Relaxed point defects in CdGa4SSb4 (Cm)

Each is one defect in a periodic cell, named by the atoms that it adds and removes. Nearby atoms may have rearranged, and its site needn't be the most stable one. Unless it was free, the lattice is the bulk crystal's, which may come from another functional.

Cd in place of one S atom (Cd11Ga40S9Sb40, charge +2), relaxed in r2SCAN:
100
Lattice="-14.2072 0 -0.0405 1.9628 10.7815 9.1887 -1.9628 10.7815 -9.1887" pbc="T T T"
Sb -8.34 10.784 -7.866
Ga -12.834 8.623 -7.378
Ga -5.755 10.786 -7.343
Sb -5.115 8.632 -5.974
Sb -12.25 10.784 -5.989
Sb -5.105 12.945 -5.978
Ga -2.533 8.571 -5.572
Ga -9.662 10.774 -5.575
Ga -2.522 12.983 -5.57
Sb -1.93 10.774 -4.241
Sb -2.029 6.435 -4.121
Sb -9.199 8.624 -4.118
Sb -9.193 12.926 -4.121
Sb -2.024 15.12 -4.114
Cd -6.521 8.227 -3.632
Cd -6.52 13.35 -3.642
Cd -6.428 4.231 -3.485
Cd -13.532 6.454 -3.494
Cd -13.435 10.781 -3.473
Cd -13.528 15.107 -3.486
Cd -6.426 17.34 -3.483
Cd -5.732 10.774 -2.242
S -12.839 4.309 -2.105
S -12.859 8.606 -2.086
S -12.847 12.947 -2.091
S -12.846 17.248 -2.096
S -5.732 6.368 -2.045
S -5.726 15.191 -2.049
Ga -10.47 4.297 -1.876
Ga -3.343 6.45 -1.856
Ga -2.999 10.78 -1.897
Ga -10.476 17.264 -1.865
Ga -3.362 2.15 -1.833
Ga -10.493 8.601 -1.823
Ga -10.484 12.966 -1.82
Ga -3.337 15.118 -1.845
Ga -3.363 19.418 -1.829
Sb -9.666 2.155 -0.547
Sb -2.553 4.307 -0.523
Sb -9.683 6.442 -0.529
Sb -2.558 8.596 -0.51
Sb -9.803 10.782 -0.495
Sb -2.536 12.964 -0.519
Sb -9.681 15.123 -0.528
Sb -2.56 17.266 -0.51
Sb -9.671 19.413 -0.545
Ga -7.028 2.16 -0.063
Ga -14.117 4.314 -0.107
Ga -7.047 6.446 -0.052
Ga -14.107 8.617 -0.065
Ga -14.093 12.956 -0.065
Ga -7.046 15.124 -0.057
Ga -14.121 17.253 -0.093
Ga -7.033 19.41 -0.063
Ga -7.246 10.789 0.083
Sb -13.459 2.168 1.275
Sb -6.368 4.303 1.335
Sb -13.487 6.453 1.313
Sb -6.399 8.619 1.311
Sb -13.525 10.784 1.317
Sb -6.385 12.955 1.302
Sb -13.476 15.112 1.31
Sb -6.381 17.269 1.337
Sb -13.461 19.408 1.278
Ga -10.865 2.163 1.807
Ga -3.763 4.337 1.828
Ga -10.889 6.462 1.824
Ga -3.797 8.655 1.834
Ga -3.782 12.919 1.822
Ga -10.889 15.109 1.828
Ga -3.784 17.23 1.837
Ga -10.946 10.784 1.909
Sb -10.301 4.304 3.219
Sb -3.206 6.494 3.219
Sb -10.314 8.609 3.223
Sb -3.211 10.789 3.236
Sb -10.308 12.959 3.22
Sb -3.199 15.079 3.217
Sb -10.305 17.262 3.214
Ga -7.721 4.328 3.618
Ga -0.633 6.486 3.646
Ga -7.746 8.62 3.639
Ga -7.739 12.923 3.627
Ga -0.625 15.062 3.64
Ga -7.74 17.231 3.621
Ga -0.642 10.774 3.666
Sb -7.17 15.087 5.049
Sb -7.17 6.465 5.061
Sb -0.075 8.626 5.089
Sb -7.172 10.775 5.051
Sb -0.072 12.924 5.087
Cd -11.578 8.623 5.714
Cd -4.474 10.784 5.729
Cd -11.574 12.935 5.706
S -3.772 8.653 7.137
S -10.878 10.779 7.091
S -3.772 12.912 7.135
Ga -8.503 10.781 7.318
Sb -0.597 10.787 8.689
Ga -12.154 10.785 9.094

S in place of one Sb atom (Cd10Ga40S11Sb39, charge +1), relaxed in r2SCAN:
100
Lattice="-14.2072 0 -0.0405 1.9628 10.7815 9.1887 -1.9628 10.7815 -9.1887" pbc="T T T"
Sb -8.385 10.786 -7.862
Ga -5.78 10.785 -7.368
Sb -12.298 10.784 -6.004
Sb -5.163 8.671 -5.931
Sb -5.16 12.895 -5.926
Ga -2.593 8.709 -5.471
Ga -9.71 10.772 -5.537
Ga -2.59 12.841 -5.476
Sb -2.021 6.506 -4.093
Sb -9.15 8.61 -4.13
S -2.113 10.772 -4.11
Sb -9.148 12.935 -4.13
Sb -2.021 15.04 -4.092
Cd -13.628 10.78 -3.578
Cd -6.426 4.295 -3.495
Cd -13.514 6.444 -3.482
Cd -6.452 8.614 -3.455
Cd -6.451 12.943 -3.451
Cd -13.514 15.116 -3.479
Cd -6.427 17.262 -3.493
S -12.852 4.287 -2.066
S -5.739 6.451 -2.086
S -12.883 8.655 -2.13
S -5.658 10.776 -2.125
S -12.881 12.903 -2.127
S -5.74 15.104 -2.084
S -12.852 17.27 -2.062
Ga -10.47 4.313 -1.864
Ga -10.489 8.641 -1.871
Ga -3.267 10.777 -1.916
Ga -10.486 12.921 -1.871
Ga -10.47 17.248 -1.861
Ga -3.369 6.441 -1.84
Ga -3.37 15.119 -1.84
Sb -2.533 8.615 -0.573
Sb -9.646 10.781 -0.553
Sb -2.533 12.944 -0.578
Sb -9.674 2.157 -0.545
Sb -2.57 4.295 -0.508
Sb -9.677 6.476 -0.548
Sb -9.677 15.088 -0.547
Sb -2.569 17.267 -0.508
Sb -9.673 19.407 -0.545
Ga -7.03 2.164 -0.074
Ga -14.138 4.304 -0.056
Ga -7.019 6.462 -0.075
Ga -14.106 8.625 -0.092
Ga -6.975 10.783 -0.102
Ga -14.107 12.942 -0.093
Ga -7.019 15.106 -0.072
Ga -14.138 17.266 -0.052
Ga -7.029 19.406 -0.072
Sb -13.491 2.123 1.345
Sb -6.358 4.306 1.326
Sb -13.467 6.466 1.297
Sb -6.365 8.627 1.301
Sb -13.458 10.785 1.291
Sb -6.365 12.942 1.301
Sb -13.47 15.102 1.299
Sb -6.358 17.265 1.324
Sb -13.491 19.448 1.35
Ga -10.884 2.175 1.809
Ga -10.867 6.471 1.816
Ga -3.765 8.656 1.8
Ga -10.851 10.782 1.81
Ga -3.764 12.91 1.797
Ga -10.869 15.094 1.815
Ga -10.883 19.391 1.809
Ga -3.747 4.303 1.862
Ga -3.748 17.262 1.86
Sb -10.293 4.32 3.216
Sb -3.181 6.49 3.205
Sb -10.288 8.627 3.209
Sb -3.172 10.785 3.221
Sb -10.288 12.94 3.207
Sb -3.18 15.078 3.202
Sb -10.294 17.247 3.214
Ga -7.714 4.309 3.62
Ga -0.609 6.429 3.628
Ga -7.709 8.617 3.611
Ga -0.595 10.769 3.635
Ga -7.708 12.926 3.612
Ga -0.609 15.112 3.631
Ga -7.714 17.237 3.616
Sb -7.169 10.772 5.049
Sb -7.175 6.464 5.054
Sb -0.065 8.597 5.073
Sb -0.065 12.944 5.074
Sb -7.174 15.084 5.052
Cd -11.566 8.626 5.692
Cd -4.463 10.778 5.702
Cd -11.565 12.931 5.691
S -3.782 8.624 7.11
S -10.889 10.778 7.1
S -3.782 12.93 7.109
Ga -1.407 8.625 7.337
Ga -8.508 10.781 7.319
Ga -1.408 12.935 7.337
Sb -0.621 10.781 8.665
Ga -12.181 10.783 9.097

Sb in place of one S atom (Cd10Ga40S9Sb41, charge -1), relaxed in r2SCAN:
100
Lattice="-14.2072 0 -0.0405 1.9628 10.7815 9.1887 -1.9628 10.7815 -9.1887" pbc="T T T"
Sb -8.325 10.79 -7.854
Ga -12.848 8.634 -7.352
Ga -12.846 12.948 -7.35
Ga -5.73 10.79 -7.321
Sb -5.163 8.597 -5.979
Sb -12.217 10.792 -5.978
Sb -5.164 12.984 -5.975
Ga -2.589 8.639 -5.534
Ga -9.648 10.78 -5.544
Ga -2.591 12.919 -5.528
Sb -2.036 6.478 -4.109
Sb -9.152 8.592 -4.135
Sb -1.956 10.778 -4.113
Sb -9.158 12.97 -4.138
Sb -2.037 15.083 -4.111
Cd -6.427 4.288 -3.464
Cd -13.538 6.479 -3.475
Cd -6.445 8.482 -3.506
Cd -13.473 10.786 -3.493
Cd -6.452 13.091 -3.504
Cd -13.539 15.093 -3.473
Cd -6.429 17.287 -3.467
Sb -5.791 10.787 -2.175
S -12.846 4.32 -2.074
S -12.834 8.624 -2.071
S -12.84 12.946 -2.069
S -12.844 17.248 -2.075
S -5.731 6.392 -2.038
S -5.735 15.179 -2.041
Ga -3.36 2.159 -1.823
Ga -10.47 4.336 -1.824
Ga -3.353 6.497 -1.836
Ga -10.453 8.642 -1.847
Ga -3.245 10.783 -1.827
Ga -10.459 12.935 -1.849
Ga -3.359 15.078 -1.84
Ga -10.468 17.241 -1.825
Ga -3.36 19.414 -1.824
Sb -9.671 2.17 -0.516
Sb -2.559 4.336 -0.534
Sb -9.67 6.488 -0.508
Sb -2.515 8.628 -0.495
Sb -9.721 10.791 -0.475
Sb -2.528 12.945 -0.5
Sb -9.672 15.09 -0.508
Sb -2.558 17.238 -0.538
Sb -9.67 19.408 -0.516
Ga -14.129 4.322 -0.069
Ga -14.106 8.617 -0.057
Ga -14.12 12.964 -0.058
Ga -14.129 17.255 -0.071
Ga -7.022 2.164 -0.043
Ga -7.022 6.484 -0.036
Ga -7.097 10.795 0.037
Ga -7.024 15.101 -0.037
Ga -7.022 19.414 -0.043
Sb -13.484 2.165 1.319
Sb -6.378 4.325 1.342
Sb -13.472 6.472 1.328
Sb -13.509 10.792 1.334
Sb -13.475 15.107 1.326
Sb -6.377 17.257 1.346
Sb -13.487 19.415 1.313
Sb -6.405 8.633 1.385
Sb -6.405 12.956 1.389
Ga -3.763 4.335 1.815
Ga -10.885 6.492 1.845
Ga -3.79 8.64 1.835
Ga -3.791 12.94 1.837
Ga -10.887 15.089 1.843
Ga -3.76 17.246 1.811
Ga -10.927 10.79 1.859
Sb -10.321 4.336 3.22
Sb -3.2 6.487 3.232
Sb -10.3 8.64 3.245
Sb -3.217 10.79 3.247
Sb -10.301 12.943 3.245
Sb -3.2 15.098 3.231
Sb -10.319 17.247 3.218
Ga -7.756 4.317 3.626
Ga -7.754 17.243 3.63
Ga -0.626 6.466 3.661
Ga -7.72 8.598 3.679
Ga -0.646 10.779 3.664
Ga -7.723 12.961 3.681
Ga -0.625 15.094 3.661
Sb -7.183 6.446 5.097
Sb -0.077 8.626 5.091
Sb -7.188 10.78 5.089
Sb -0.078 12.934 5.092
Sb -7.182 15.113 5.1
Cd -11.577 8.627 5.719
Cd -4.477 10.786 5.732
Cd -11.578 12.944 5.719
S -3.776 8.642 7.138
S -10.883 10.785 7.115
S -3.776 12.927 7.138
Ga -8.506 10.788 7.36
Sb -0.603 10.788 8.693
Ga -12.167 10.791 9.121
